Relaxed structures from a DFT study of a free-standing (110) film of 8 cation layers cut from polar orthorhombic (Pca21) ZrO2; polar axis c, with 2 H2O taken up on each face per 37 Å² cell

They can include metastable forms, forms that only their symmetry keeps from distorting, and reference structures, such as a clean host or a free molecule. Many lattices were held, and may come from another functional. Learned potentials proposed many of the starting structures, and made any amorphous part.

A film (8 H, 36 O and 16 Zr atoms), relaxed in r2SCAN+rVV10:
60
Lattice="5.0847 0 0 0 7.3097 0 0 0 32" pbc="T T F"
H 1.374 3.589 6.985
H 0.925 1.106 7.561
O 1.383 3.093 7.804
O 0.745 0.208 7.885
H 3.6 0.964 8.593
H 4.445 5.338 8.59
O 3.193 0.737 9.436
O 5.02 5.255 9.359
Zr 1.276 7.091 9.745
Zr 1.35 3.56 9.753
O 2.427 5.382 9.762
O 0.59 1.741 10.287
O 3.13 3.21 10.726
Zr 3.778 5.259 11.301
Zr 3.877 1.454 11.408
O 0.02 6.878 11.517
O 0.486 4.115 11.633
O 2.567 7.143 11.663
O 0.015 1.744 13.082
O 3.035 4.703 13.099
O 2.555 1.936 13.236
Zr 1.282 0.046 13.322
Zr 1.248 3.59 13.461
O 0.522 5.566 13.957
O 3.085 7.061 14.443
Zr 3.798 1.719 14.95
Zr 3.799 5.264 15.068
O 5.068 3.404 15.172
O 0.548 0.637 15.286
O 2.527 3.568 15.325
O 5.07 5.56 16.735
O 3.091 1.182 16.772
O 2.525 5.723 16.888
Zr 1.254 3.864 16.991
Zr 1.257 0.099 17.108
O 0.54 2.066 17.613
O 3.058 3.561 18.103
Zr 3.785 5.539 18.6
Zr 3.829 1.776 18.738
O 0.017 7.187 18.824
O 2.561 0.086 18.976
O 0.478 4.414 18.962
O 0.028 1.977 20.404
O 3 5.037 20.415
O 2.568 2.255 20.549
Zr 1.337 0.35 20.651
Zr 1.236 3.872 20.754
O 0.58 5.913 21.341
O 3.128 0.082 21.79
Zr 3.814 2.008 22.313
O 4.959 3.721 22.296
Zr 3.889 5.54 22.332
O 0.672 1.097 22.621
O 2.47 3.863 22.709
H 0.9 0.65 23.443
H 1.852 3.804 23.446
O 3.394 1.595 24.246
O 4.019 6.141 24.193
H 3.755 7.022 24.512
H 3.513 2.154 25.015

A film (8 H, 36 O and 16 Zr atoms), relaxed in r2SCAN+rVV10:
60
Lattice="5.0847 0 0 0 7.3097 0 0 0 32.1" pbc="T T F"
H 1.376 3.581 7.006
H 0.927 1.098 7.587
O 1.384 3.084 7.825
O 0.744 0.2 7.91
H 3.624 0.932 8.615
H 4.457 5.326 8.608
O 5.028 5.245 9.379
O 3.2 0.727 9.456
Zr 1.357 3.549 9.774
O 2.435 5.371 9.78
Zr 1.284 7.08 9.767
O 0.6 1.73 10.31
O 3.138 3.199 10.746
Zr 3.786 5.248 11.318
Zr 3.885 1.444 11.429
O 0.028 6.866 11.537
O 0.494 4.105 11.652
O 2.574 7.132 11.684
O 0.022 1.733 13.103
O 3.044 4.693 13.118
Zr 1.29 0.036 13.342
O 2.563 1.926 13.256
Zr 1.256 3.581 13.48
O 0.532 5.555 13.978
O 3.093 7.051 14.463
Zr 3.806 1.71 14.97
Zr 3.807 5.254 15.087
O 5.078 3.394 15.192
O 0.556 0.626 15.307
O 2.536 3.558 15.343
O 3.098 1.171 16.792
O 5.078 5.55 16.756
O 2.536 5.713 16.906
Zr 1.265 3.853 17.012
Zr 1.265 0.087 17.129
O 0.551 2.056 17.635
O 3.076 3.552 18.119
Zr 3.799 5.526 18.619
Zr 3.832 1.762 18.757
O 0.021 7.181 18.843
O 2.566 0.064 18.997
O 0.503 4.415 18.981
O 0.031 1.977 20.417
O 3.037 5 20.447
O 2.569 2.241 20.561
Zr 1.342 0.355 20.669
Zr 1.243 3.861 20.782
O 0.595 5.908 21.351
O 3.141 0.067 21.788
Zr 3.826 2.027 22.332
O 4.977 3.736 22.32
Zr 3.899 5.558 22.325
O 0.656 1.069 22.643
O 2.486 3.863 22.721
H 1.08 0.864 23.484
H 1.914 3.781 23.492
O 3.286 1.596 24.189
O 3.925 6.021 24.275
H 3.469 0.698 24.512
H 3.911 5.524 25.094

A film (8 H, 36 O and 16 Zr atoms), relaxed in r2SCAN+rVV10:
60
Lattice="5.0847 0 0 0 7.3097 0 0 0 32" pbc="T T F"
H 1.365 3.574 7.005
H 0.923 1.087 7.583
O 1.378 3.076 7.823
O 0.739 0.19 7.908
H 3.624 0.922 8.611
H 4.455 5.317 8.607
O 5.028 5.235 9.378
O 3.198 0.72 9.452
Zr 1.356 3.54 9.772
O 2.435 5.362 9.778
Zr 1.283 7.071 9.765
O 0.599 1.721 10.308
O 3.139 3.191 10.742
Zr 3.785 5.238 11.317
Zr 3.883 1.434 11.425
O 0.026 6.858 11.535
O 0.494 4.098 11.651
O 2.573 7.122 11.682
O 0.018 1.728 13.1
O 3.042 4.683 13.118
O 2.559 1.92 13.249
Zr 1.288 0.028 13.341
Zr 1.252 3.574 13.483
O 0.53 5.549 13.975
O 3.096 7.046 14.456
Zr 3.803 1.707 14.959
Zr 3.801 5.244 15.083
O 5.071 3.39 15.195
O 0.56 0.63 15.302
O 2.528 3.546 15.343
O 5.082 5.555 16.746
O 3.102 1.16 16.788
O 2.536 5.711 16.893
Zr 1.258 3.851 17.025
Zr 1.261 0.083 17.125
O 0.551 2.049 17.639
O 3.082 3.55 18.1
Zr 3.804 5.528 18.594
Zr 3.818 1.751 18.73
O 0.005 7.188 18.837
O 2.54 0.065 18.993
O 0.491 4.405 18.986
O 2.966 5.071 20.389
O 5.077 1.972 20.463
O 2.531 2.217 20.497
Zr 1.307 0.314 20.684
Zr 1.249 3.873 20.837
O 0.493 5.905 21.348
O 3.04 0.067 21.842
Zr 3.754 2.105 22.212
Zr 3.769 5.436 22.305
O 4.997 3.719 22.366
O 2.536 3.802 22.599
O 0.52 1.034 22.79
H 0.337 0.264 23.351
H 2.046 1.419 24.044
O 3.008 1.448 24.231
O 3.999 6.306 24.193
H 3.302 0.492 24.342
H 4.213 5.822 24.995
